Relaxed structures from a DFT study of these cases:
- Mo(CO)6 adsorbed on α-cristobalite SiO2(101) with 4.9 Cl per nm²
- the reaction Mo(CO)6 → Mo(CO)5* + CO on α-cristobalite SiO2(101) with 4.9 Cl per nm²

They can include metastable forms and reference structures, such as a clean host or a free molecule. Learned potentials proposed many of the starting structures, and made any amorphous part.

A slab (C6Cl8H8MoO62Si32), relaxed in r2SCAN+rVV10 with the first 40 atoms held:
117
Lattice="12.8567 0 0 -2.0524 12.6918 0 0 0 30" pbc="T T F"
H 7.08 2.814 6
H 3.353 5.987 6
H -0.375 9.16 6
H 8.755 12.333 6
H 1.73 0.184 6.474
H 10.859 3.357 6.474
H 7.132 6.53 6.474
H 3.405 9.703 6.474
O 5.86 1.102 7.332
O 2.133 4.275 7.332
O 11.262 7.448 7.332
O 7.535 10.621 7.332
Si 6.589 2.542 7.355
Si 2.862 5.715 7.355
Si -0.866 8.888 7.355
Si 8.264 12.061 7.355
Si 2.254 0.294 7.843
O 9.266 0.518 7.774
Si 11.383 3.467 7.843
O 5.539 3.691 7.774
Si 7.656 6.64 7.843
O 1.812 6.864 7.774
Si 3.929 9.813 7.843
O 10.942 10.037 7.774
O 0 2.816 7.898
O 9.129 5.989 7.898
O 5.402 9.162 7.898
O 1.675 12.335 7.898
Si 5.232 0.017 8.345
O 2.383 1.84 8.29
Si 1.505 3.19 8.345
O 11.512 5.013 8.29
Si 10.634 6.363 8.345
O 7.785 8.186 8.29
Si 6.907 9.536 8.345
O 4.058 11.358 8.29
O 7.806 2.577 8.414
O 4.078 5.75 8.414
O 0.351 8.923 8.414
O 9.48 12.096 8.414
Si 9.104 1.718 8.847
Si 5.377 4.892 8.843
Si 1.649 8.065 8.841
Si 10.778 11.238 8.843
O 10.408 2.673 8.866
O 6.679 5.848 8.865
O 2.953 9.02 8.865
O -0.774 12.192 8.866
O 5.255 0.647 9.833
O 1.539 3.823 9.834
O 10.658 6.997 9.833
O 6.957 10.156 9.834
O 8.91 1.126 10.337
O 5.187 4.283 10.323
O 1.447 7.464 10.322
O 10.571 10.642 10.326
Si 4.751 0.406 11.346
Si 1.026 3.569 11.343
Si 10.158 6.747 11.346
Si 6.441 9.922 11.342
O 0.285 2.133 11.363
O 9.425 5.307 11.383
O 5.688 8.499 11.409
O 1.965 11.663 11.404
O 5.408 11.106 11.709
O 11.027 0.627 11.846
Si 9.554 1.287 11.812
O 3.719 1.569 11.769
O 7.307 3.798 11.836
Si 5.834 4.461 11.794
O -0.01 4.73 11.769
O 3.581 6.971 11.798
Si 2.108 7.633 11.786
O 9.119 7.904 11.779
O -0.152 10.144 11.797
Si -1.626 10.805 11.793
O 9.702 2.842 12.222
O 5.99 6.023 12.171
O 2.255 9.191 12.185
O -1.476 12.363 12.196
Si 12.526 0.994 12.322
Si 8.796 4.169 12.335
Si 5.064 7.33 12.324
Si 1.331 10.503 12.324
O 6.004 0.476 12.361
O 2.263 3.626 12.379
O 11.409 6.811 12.363
O 7.677 9.987 12.377
Si 3.559 2.779 12.834
O 4.864 3.722 12.842
Si -0.164 5.948 12.825
O 1.153 6.876 12.836
Si 8.961 9.121 12.837
O 10.281 10.044 12.844
Si 5.226 12.285 12.797
O 8.592 0.526 12.861
Cl 12.526 1.662 14.233
Cl 8.777 4.822 14.249
Cl 4.997 7.888 14.265
Cl 1.249 11.091 14.257
Cl 4.899 11.469 14.614
Cl 3.31 2.076 14.706
Cl -0.429 5.268 14.699
Cl 8.688 8.422 14.707
O 8.392 11.875 15.086
O 7.031 2.149 15.204
C 7.917 12.535 15.888
C 7.775 1.748 15.973
O 11.161 3.393 16.886
C 10.418 2.536 17.012
Mo 9.104 0.999 17.353
C 5.762 12.152 17.794
O 5.056 11.294 18.057
C 10.443 0.235 18.709
C 8.226 2.135 18.823
O 9.143 12.504 19.455
O 7.74 2.768 19.638

A slab (C6Cl8H8MoO62Si32), relaxed in r2SCAN+rVV10 with the first 40 atoms held:
117
Lattice="12.8567 0 0 -2.0524 12.6918 0 0 0 30" pbc="T T F"
H 7.08 2.814 6
H 3.353 5.987 6
H -0.375 9.16 6
H 8.755 12.333 6
H 1.73 0.184 6.474
H 10.859 3.357 6.474
H 7.132 6.53 6.474
H 3.405 9.703 6.474
O 5.86 1.102 7.332
O 2.133 4.275 7.332
O 11.262 7.448 7.332
O 7.535 10.621 7.332
Si 6.589 2.542 7.355
Si 2.862 5.715 7.355
Si -0.866 8.888 7.355
Si 8.264 12.061 7.355
Si 2.254 0.294 7.843
O 9.266 0.518 7.774
Si 11.383 3.467 7.843
O 5.539 3.691 7.774
Si 7.656 6.64 7.843
O 1.812 6.864 7.774
Si 3.929 9.813 7.843
O 10.942 10.037 7.774
O 0 2.816 7.898
O 9.129 5.989 7.898
O 5.402 9.162 7.898
O 1.675 12.335 7.898
Si 5.232 0.017 8.345
O 2.383 1.84 8.29
Si 1.505 3.19 8.345
O 11.512 5.013 8.29
Si 10.634 6.363 8.345
O 7.785 8.186 8.29
Si 6.907 9.536 8.345
O 4.058 11.358 8.29
O 7.806 2.577 8.414
O 4.078 5.75 8.414
O 0.351 8.923 8.414
O 9.48 12.096 8.414
Si 9.104 1.718 8.847
Si 5.376 4.892 8.842
Si 1.649 8.065 8.842
Si 10.778 11.238 8.843
O 10.407 2.674 8.866
O 6.679 5.848 8.865
O 2.953 9.02 8.865
O -0.774 12.192 8.866
O 5.257 0.646 9.834
O 1.54 3.825 9.833
O 10.659 6.996 9.833
O 6.955 10.156 9.834
O 8.913 1.123 10.336
O 5.183 4.283 10.322
O 1.447 7.463 10.322
O 10.572 10.642 10.326
Si 4.753 0.402 11.346
Si 1.028 3.565 11.341
Si 10.16 6.746 11.347
Si 6.443 9.921 11.343
O 0.29 2.127 11.353
O 9.426 5.307 11.386
O 5.689 8.497 11.409
O 1.971 11.657 11.402
O 5.412 11.104 11.716
O 11.03 0.627 11.848
Si 9.557 1.288 11.811
O 3.719 1.562 11.771
O 7.308 3.796 11.825
Si 5.835 4.458 11.79
O -0.011 4.721 11.774
O 3.582 6.968 11.797
Si 2.108 7.628 11.787
O 9.121 7.902 11.779
O -0.149 10.143 11.794
Si -1.623 10.802 11.792
O 9.706 2.843 12.216
O 5.991 6.02 12.171
O 2.255 9.186 12.189
O -1.475 12.359 12.198
Si 12.53 0.994 12.318
Si 8.795 4.166 12.332
Si 5.066 7.328 12.323
Si 1.334 10.5 12.323
O 6.005 0.472 12.364
O 2.265 3.62 12.378
O 11.413 6.809 12.361
O 7.681 9.983 12.376
Si 3.562 2.774 12.834
O 4.868 3.716 12.839
Si -0.163 5.942 12.827
O 1.156 6.867 12.836
Si 8.964 9.119 12.837
O 10.286 10.039 12.844
Si 5.23 12.286 12.801
O 8.592 0.532 12.861
Cl 12.543 1.675 14.224
Cl 8.759 4.805 14.251
Cl 4.998 7.888 14.264
Cl 1.252 11.093 14.255
Cl 4.91 11.479 14.624
Cl 3.318 2.075 14.708
Cl -0.437 5.267 14.702
Cl 8.692 8.417 14.707
O 8.435 11.851 14.935
O 7.107 2.11 15.46
C 8.015 12.461 15.804
C 7.885 1.651 16.159
O 11.224 3.319 16.934
C 10.539 2.416 17.069
Mo 9.298 0.813 17.397
C 5.995 11.924 17.792
O 5.3 11.047 18.017
C 8.693 12.671 18.59
C 8.504 1.803 19.014
O 9.51 12.209 19.24
O 8.063 2.342 19.918

A slab (C6Cl8H8MoO62Si32), relaxed in r2SCAN+rVV10 with the first 40 atoms held:
117
Lattice="12.8567 0 0 -2.0524 12.6918 0 0 0 30" pbc="T T F"
H 7.08 2.814 6
H 3.353 5.987 6
H -0.375 9.16 6
H 8.755 12.333 6
H 1.73 0.184 6.474
H 10.859 3.357 6.474
H 7.132 6.53 6.474
H 3.405 9.703 6.474
O 5.86 1.102 7.332
O 2.133 4.275 7.332
O 11.262 7.448 7.332
O 7.535 10.621 7.332
Si 6.589 2.542 7.355
Si 2.862 5.715 7.355
Si -0.866 8.888 7.355
Si 8.264 12.061 7.355
Si 2.254 0.294 7.843
O 9.266 0.518 7.774
Si 11.383 3.467 7.843
O 5.539 3.691 7.774
Si 7.656 6.64 7.843
O 1.812 6.864 7.774
Si 3.929 9.813 7.843
O 10.942 10.037 7.774
O 0 2.816 7.898
O 9.129 5.989 7.898
O 5.402 9.162 7.898
O 1.675 12.335 7.898
Si 5.232 0.017 8.345
O 2.383 1.84 8.29
Si 1.505 3.19 8.345
O 11.512 5.013 8.29
Si 10.634 6.363 8.345
O 7.785 8.186 8.29
Si 6.907 9.536 8.345
O 4.058 11.358 8.29
O 7.806 2.577 8.414
O 4.078 5.75 8.414
O 0.351 8.923 8.414
O 9.48 12.096 8.414
Si 9.103 1.718 8.843
Si 5.376 4.892 8.844
Si 1.649 8.065 8.843
Si 10.778 11.238 8.842
O 10.407 2.674 8.866
O 6.68 5.847 8.866
O 2.952 9.021 8.865
O -0.775 12.193 8.866
O 5.266 0.645 9.834
O 1.537 3.818 9.835
O 10.665 6.99 9.836
O 6.94 10.171 9.834
O 8.905 1.11 10.322
O 5.173 4.296 10.328
O 1.458 7.459 10.325
O 10.578 10.631 10.322
Si 4.771 0.371 11.345
Si 1.044 3.549 11.347
Si 10.172 6.725 11.349
O 5.736 8.438 11.35
Si 6.447 9.888 11.344
O 0.302 2.117 11.379
O 9.452 5.282 11.389
O 1.989 11.625 11.376
O 11.044 0.604 11.797
Si 9.568 1.261 11.788
O 3.718 1.51 11.784
O 7.321 3.789 11.782
Si 5.841 4.435 11.793
O 0.01 4.708 11.788
O 3.595 6.969 11.81
Si 2.119 7.62 11.792
O 9.128 7.873 11.787
O -0.139 10.127 11.79
Si -1.613 10.788 11.786
O 5.395 11.025 11.799
O 9.713 2.815 12.2
O 5.974 5.984 12.233
O 2.265 9.174 12.199
O -1.463 12.344 12.192
Si 12.529 0.969 12.317
Si 8.803 4.138 12.317
Si 5.085 7.323 12.316
Si 1.344 10.488 12.315
O 6.023 0.434 12.362
O 2.296 3.596 12.362
O 11.423 6.793 12.366
O 7.694 9.955 12.367
O 8.621 0.487 12.833
Si 3.575 2.735 12.83
O 4.911 3.632 12.832
Si -0.151 5.933 12.829
O 1.158 6.867 12.841
Si 8.978 9.096 12.836
O 10.295 10.024 12.836
Si 5.246 12.259 12.836
Cl 12.471 1.585 14.242
Cl 8.726 4.748 14.244
Cl 5.075 8.035 14.213
Cl 1.271 11.102 14.24
O 3.196 5.429 14.485
Cl 3.303 2.042 14.709
Cl -0.434 5.249 14.708
Cl 8.718 8.42 14.715
Cl 4.967 11.611 14.723
C 3.061 5.449 15.62
O 0.64 3.161 17.338
O 0.552 7.69 17.317
C 1.361 6.897 17.444
C 1.421 3.984 17.462
Mo 2.83 5.47 17.643
C 4.304 4.045 17.795
C 4.247 6.953 17.768
O 5.036 7.777 17.818
O 5.124 3.255 17.861
C 2.598 5.481 19.692
O 2.468 5.486 20.825

A slab (C6Cl8H8MoO62Si32), relaxed in r2SCAN+rVV10 with the first 40 atoms held:
117
Lattice="12.8567 0 0 -2.0524 12.6918 0 0 0 30" pbc="T T F"
H 7.08 2.814 6
H 3.353 5.987 6
H -0.375 9.16 6
H 8.755 12.333 6
H 1.73 0.184 6.474
H 10.859 3.357 6.474
H 7.132 6.53 6.474
H 3.405 9.703 6.474
O 5.86 1.102 7.332
O 2.133 4.275 7.332
O 11.262 7.448 7.332
O 7.535 10.621 7.332
Si 6.589 2.542 7.355
Si 2.862 5.715 7.355
Si -0.866 8.888 7.355
Si 8.264 12.061 7.355
Si 2.254 0.294 7.843
O 9.266 0.518 7.774
Si 11.383 3.467 7.843
O 5.539 3.691 7.774
Si 7.656 6.64 7.843
O 1.812 6.864 7.774
Si 3.929 9.813 7.843
O 10.942 10.037 7.774
O 0 2.816 7.898
O 9.129 5.989 7.898
O 5.402 9.162 7.898
O 1.675 12.335 7.898
Si 5.232 0.017 8.345
O 2.383 1.84 8.29
Si 1.505 3.19 8.345
O 11.512 5.013 8.29
Si 10.634 6.363 8.345
O 7.785 8.186 8.29
Si 6.907 9.536 8.345
O 4.058 11.358 8.29
O 7.806 2.577 8.414
O 4.078 5.75 8.414
O 0.351 8.923 8.414
O 9.48 12.096 8.414
Si 9.103 1.719 8.844
Si 5.376 4.891 8.847
Si 1.649 8.065 8.843
Si 10.778 11.238 8.841
O 10.408 2.673 8.866
O 6.68 5.847 8.866
O 2.952 9.021 8.865
O -0.775 12.193 8.865
O 5.283 0.637 9.834
O 1.528 3.821 9.833
O 10.668 6.996 9.834
O 6.931 10.17 9.833
O 8.897 1.123 10.327
O 5.183 4.299 10.337
O 1.459 7.456 10.323
O 10.576 10.637 10.322
Si 4.768 0.402 11.342
Si 1.024 3.578 11.346
Si 10.156 6.741 11.343
Si 6.432 9.919 11.346
O 0.292 2.142 11.402
O 9.416 5.304 11.362
O 5.7 8.479 11.383
O 1.963 11.67 11.409
O 3.734 1.585 11.709
O 11.031 0.625 11.797
Si 9.557 1.285 11.794
O 7.301 3.8 11.845
Si 5.827 4.459 11.812
O -0.009 4.739 11.771
O 3.581 6.971 11.833
Si 2.108 7.633 11.793
O 9.119 7.9 11.77
O -0.145 10.144 11.796
Si -1.619 10.805 11.786
O 5.392 11.075 11.78
O 9.705 2.843 12.198
O 5.975 6.014 12.222
O 2.263 9.194 12.172
O -1.472 12.363 12.186
Si 12.514 0.983 12.324
Si 8.799 4.167 12.322
Si 5.069 7.342 12.334
Si 1.337 10.502 12.323
O 6.004 0.467 12.376
O 2.278 3.647 12.36
O 11.394 6.798 12.378
O 7.684 9.983 12.362
O 8.608 0.523 12.845
Si 3.552 2.765 12.797
Si -0.168 5.95 12.834
O 1.138 6.892 12.841
Si 8.967 9.12 12.825
O 10.285 10.046 12.836
Si 5.235 12.293 12.838
O 4.866 3.697 12.861
Cl 8.798 4.836 14.232
Cl 5.047 7.993 14.249
Cl 12.433 1.574 14.256
Cl 1.268 11.06 14.265
Cl 3.226 1.949 14.614
Cl -0.418 5.25 14.707
Cl 8.7 8.441 14.7
Cl 4.961 11.595 14.708
O 6.712 2.357 15.091
O 3.289 5.314 15.209
C 6.24 3.02 15.891
C 4.04 4.919 15.975
O 7.403 6.597 16.907
C 6.673 5.728 17.024
Mo 5.37 4.176 17.355
C 4.078 2.64 17.789
O 3.363 1.789 18.047
C 6.703 3.416 18.72
C 4.475 5.304 18.819
O 7.45 2.993 19.472
O 3.973 5.93 19.63

A slab (C6Cl8H8MoO62Si32), relaxed in r2SCAN+rVV10 with the first 40 atoms held:
117
Lattice="12.8567 0 0 -2.0524 12.6918 0 0 0 30" pbc="T T F"
H 7.08 2.814 6
H 3.353 5.987 6
H -0.375 9.16 6
H 8.755 12.333 6
H 1.73 0.184 6.474
H 10.859 3.357 6.474
H 7.132 6.53 6.474
H 3.405 9.703 6.474
O 5.86 1.102 7.332
O 2.133 4.275 7.332
O 11.262 7.448 7.332
O 7.535 10.621 7.332
Si 6.589 2.542 7.355
Si 2.862 5.715 7.355
Si -0.866 8.888 7.355
Si 8.264 12.061 7.355
Si 2.254 0.294 7.843
O 9.266 0.518 7.774
Si 11.383 3.467 7.843
O 5.539 3.691 7.774
Si 7.656 6.64 7.843
O 1.812 6.864 7.774
Si 3.929 9.813 7.843
O 10.942 10.037 7.774
O 0 2.816 7.898
O 9.129 5.989 7.898
O 5.402 9.162 7.898
O 1.675 12.335 7.898
Si 5.232 0.017 8.345
O 2.383 1.84 8.29
Si 1.505 3.19 8.345
O 11.512 5.013 8.29
Si 10.634 6.363 8.345
O 7.785 8.186 8.29
Si 6.907 9.536 8.345
O 4.058 11.358 8.29
O 7.806 2.577 8.414
O 4.078 5.75 8.414
O 0.351 8.923 8.414
O 9.48 12.096 8.414
Si 9.103 1.718 8.843
Si 5.376 4.892 8.843
Si 1.649 8.065 8.843
Si 10.778 11.238 8.843
O 10.407 2.674 8.866
O 6.68 5.847 8.866
O 2.952 9.021 8.865
O -0.775 12.193 8.866
O 5.267 0.643 9.835
O 1.533 3.819 9.835
O 10.667 6.986 9.837
O 6.944 10.177 9.831
O 8.903 1.112 10.323
O 5.173 4.295 10.327
O 1.457 7.456 10.323
O 10.579 10.631 10.322
Si 4.774 0.373 11.347
Si 1.045 3.548 11.349
O 5.733 8.437 11.326
Si 6.447 9.887 11.338
O 0.306 2.114 11.379
O 9.455 5.275 11.389
Si 10.175 6.719 11.351
O 1.986 11.629 11.381
O 11.044 0.604 11.79
Si 9.567 1.258 11.789
O 3.728 1.518 11.785
O 7.32 3.787 11.782
Si 5.842 4.437 11.792
O 0.011 4.702 11.8
O 3.594 6.964 11.806
Si 2.118 7.619 11.789
O 9.129 7.865 11.788
O -0.139 10.126 11.795
Si -1.614 10.785 11.788
O 5.393 11.019 11.799
O 9.709 2.81 12.208
O 5.98 5.988 12.223
O 2.268 9.174 12.191
O -1.465 12.34 12.196
Si 12.528 0.967 12.313
Si 8.801 4.135 12.32
Si 5.087 7.324 12.297
Si 1.346 10.487 12.317
O 6.027 0.432 12.361
O 2.299 3.596 12.361
O 11.424 6.786 12.37
O 7.691 9.945 12.365
O 8.625 0.477 12.833
Si 3.579 2.74 12.834
O 4.908 3.648 12.838
Si -0.148 5.931 12.839
O 1.159 6.869 12.839
Si 8.976 9.089 12.835
O 10.292 10.018 12.835
Si 5.247 12.253 12.837
Cl 12.46 1.586 14.238
Cl 8.716 4.753 14.244
Cl 5.079 8.051 14.188
Cl 1.281 11.089 14.245
O 3.103 5.389 14.551
Cl 3.313 2.042 14.71
Cl -0.421 5.27 14.727
Cl 8.712 8.411 14.714
Cl 4.962 11.605 14.723
C 3.267 5.598 15.663
O 6.718 6.235 16.978
O 3.23 9.108 17.038
C 5.606 6.149 17.222
C 3.36 7.996 17.26
Mo 3.599 5.989 17.637
C 3.832 3.976 17.988
C 1.582 5.818 18.003
O 3.961 2.857 18.173
O 0.461 5.719 18.191
C 3.969 6.398 19.623
O 4.181 6.627 20.72

A slab (C6Cl8H8MoO62Si32), relaxed in r2SCAN+rVV10 with the first 40 atoms held:
117
Lattice="12.8567 0 0 -2.0524 12.6918 0 0 0 30" pbc="T T F"
H 7.08 2.814 6
H 3.353 5.987 6
H -0.375 9.16 6
H 8.755 12.333 6
H 1.73 0.184 6.474
H 10.859 3.357 6.474
H 7.132 6.53 6.474
H 3.405 9.703 6.474
O 5.86 1.102 7.332
O 2.133 4.275 7.332
O 11.262 7.448 7.332
O 7.535 10.621 7.332
Si 6.589 2.542 7.355
Si 2.862 5.715 7.355
Si -0.866 8.888 7.355
Si 8.264 12.061 7.355
Si 2.254 0.294 7.843
O 9.266 0.518 7.774
Si 11.383 3.467 7.843
O 5.539 3.691 7.774
Si 7.656 6.64 7.843
O 1.812 6.864 7.774
Si 3.929 9.813 7.843
O 10.942 10.037 7.774
O 0 2.816 7.898
O 9.129 5.989 7.898
O 5.402 9.162 7.898
O 1.675 12.335 7.898
Si 5.232 0.017 8.345
O 2.383 1.84 8.29
Si 1.505 3.19 8.345
O 11.512 5.013 8.29
Si 10.634 6.363 8.345
O 7.785 8.186 8.29
Si 6.907 9.536 8.345
O 4.058 11.358 8.29
O 7.806 2.577 8.414
O 4.078 5.75 8.414
O 0.351 8.923 8.414
O 9.48 12.096 8.414
Si 9.104 1.718 8.844
Si 5.376 4.892 8.842
Si 1.649 8.064 8.843
Si 10.778 11.238 8.843
O 10.407 2.674 8.866
O 6.679 5.847 8.866
O 2.952 9.02 8.866
O -0.774 12.193 8.866
O 5.264 0.643 9.836
O 1.539 3.825 9.833
O 10.666 6.991 9.835
O 6.939 10.163 9.835
O 8.912 1.113 10.326
O 5.176 4.284 10.322
O 1.451 7.456 10.322
O 10.575 10.642 10.327
Si 4.772 0.377 11.349
O 0.337 2.088 11.345
Si 1.047 3.54 11.343
Si 10.173 6.714 11.345
Si 6.447 9.893 11.347
O 9.446 5.274 11.372
O 5.704 8.461 11.378
O 2.001 11.625 11.388
O 11.05 0.623 11.807
Si 9.574 1.273 11.792
O 3.727 1.524 11.789
O 7.316 3.779 11.79
Si 5.842 4.44 11.786
O -0.007 4.673 11.8
O 3.59 6.948 11.796
Si 2.114 7.604 11.788
O 9.118 7.849 11.79
O -0.132 10.134 11.78
Si -1.613 10.778 11.793
O 5.414 11.051 11.789
O 9.719 2.826 12.202
O 5.992 5.996 12.192
O 2.258 9.159 12.202
O -1.481 12.327 12.234
Si 12.541 0.976 12.313
Si 8.799 4.141 12.315
Si 5.074 7.313 12.316
Si 1.349 10.482 12.316
O 6.023 0.445 12.366
O 2.294 3.606 12.367
O 11.425 6.774 12.361
O 7.7 9.938 12.361
O 8.615 0.518 12.842
Si 3.577 2.748 12.836
O 4.894 3.675 12.836
Si -0.155 5.909 12.836
O 1.167 6.829 12.832
Si 8.978 9.077 12.832
O 10.316 9.972 12.829
Si 5.253 12.276 12.83
Cl 12.533 1.695 14.207
Cl 8.727 4.758 14.238
Cl 5.016 7.93 14.241
Cl 1.27 11.093 14.243
O 8.609 11.77 14.468
Cl 3.316 2.073 14.716
Cl -0.433 5.263 14.724
Cl 8.706 8.395 14.715
Cl 4.969 11.592 14.709
C 8.486 11.848 15.602
O 8.052 1.496 17.129
C 8.851 0.704 17.323
O 6.073 9.646 17.421
C 6.847 10.48 17.507
Mo 8.256 11.974 17.621
C 11.728 0.766 17.695
O 12.518 1.589 17.727
C 9.728 10.558 17.846
O 10.547 9.771 17.947
C 8.01 12.089 19.666
O 7.877 12.151 20.797

A slab (C5Cl8H8MoO61Si32), relaxed in r2SCAN+rVV10 with the first 40 atoms held:
115
Lattice="12.8567 0 0 -2.0524 12.6918 0 0 0 30" pbc="T T F"
H 7.08 2.814 6
H 3.353 5.987 6
H -0.375 9.16 6
H 8.755 12.333 6
H 1.73 0.184 6.474
H 10.859 3.357 6.474
H 7.132 6.53 6.474
H 3.405 9.703 6.474
O 5.86 1.102 7.332
O 2.133 4.275 7.332
O 11.262 7.448 7.332
O 7.535 10.621 7.332
Si 6.589 2.542 7.355
Si 2.862 5.715 7.355
Si -0.866 8.888 7.355
Si 8.264 12.061 7.355
Si 2.254 0.295 7.843
O 9.267 0.518 7.774
Si 11.383 3.467 7.843
O 5.539 3.691 7.774
Si 7.656 6.64 7.843
O 1.812 6.864 7.774
Si 3.929 9.813 7.843
O 10.941 10.037 7.774
O 0 2.816 7.898
O 9.129 5.989 7.898
O 5.402 9.162 7.898
O 1.675 12.335 7.898
Si 5.232 0.017 8.345
O 2.383 1.84 8.29
Si 1.505 3.19 8.345
O 11.512 5.013 8.29
Si 10.634 6.363 8.345
O 7.785 8.186 8.29
Si 6.907 9.536 8.345
O 4.058 11.358 8.29
O 7.806 2.577 8.414
O 4.078 5.75 8.414
O 0.351 8.923 8.414
O 9.481 12.096 8.414
Si 9.103 1.718 8.843
Si 5.376 4.893 8.843
Si 1.649 8.063 8.848
Si 10.777 11.237 8.842
O 10.407 2.676 8.865
O 6.682 5.846 8.865
O 2.953 9.018 8.866
O -0.775 12.193 8.866
O 5.272 0.654 9.829
O 1.539 3.814 9.839
O 10.659 6.998 9.83
O 6.94 10.167 9.835
O 8.91 1.109 10.322
O 5.169 4.301 10.325
O 1.461 7.462 10.338
O 10.572 10.628 10.32
Si 4.775 0.34 11.331
Si 10.185 6.717 11.344
O 5.778 8.395 11.338
Si 6.459 9.861 11.346
O 2.019 11.579 11.315
O 0.334 2.092 11.382
Si 1.075 3.522 11.356
O 9.512 5.255 11.398
O 7.345 3.797 11.734
O 11.053 0.6 11.793
Si 9.57 1.242 11.79
O 3.697 1.451 11.785
Si 5.851 4.411 11.787
O 0.027 4.667 11.821
O 3.612 6.969 11.807
Si 2.137 7.613 11.802
O 9.129 7.837 11.813
O -0.132 10.116 11.762
Si -1.608 10.771 11.781
O 5.393 10.977 11.818
O 9.711 2.792 12.223
O 2.251 9.157 12.239
O -1.466 12.321 12.204
O 6.025 0.399 12.348
Si 12.537 0.954 12.319
Si 8.814 4.125 12.311
O 5.964 5.949 12.267
O 11.469 6.81 12.324
Si 5.105 7.308 12.326
Si 1.347 10.489 12.294
O 2.333 3.581 12.363
O 7.713 9.939 12.36
O 8.625 0.449 12.821
Si 3.599 2.685 12.829
O 4.958 3.541 12.798
Si -0.131 5.933 12.798
Si 8.986 9.077 12.845
O 10.314 9.988 12.831
Si 5.245 12.227 12.839
O 1.204 6.816 12.862
Cl 12.478 1.585 14.24
Cl 8.693 4.747 14.231
Cl 5.082 8.078 14.193
Cl 1.258 11.194 14.179
Cl 3.317 2.004 14.703
Cl -0.583 5.276 14.695
O 3.699 5.295 14.679
Cl 8.727 8.421 14.731
Cl 4.958 11.612 14.733
C 2.793 5.373 15.381
O 1.642 8.747 16.269
C 1.444 7.623 16.367
Mo 1.237 5.614 16.651
C 1.147 3.601 17.04
O 1.14 2.489 17.309
C -0.314 5.976 17.958
C 2.501 5.775 18.129
O 11.715 6.209 18.709
O 3.255 5.87 18.993
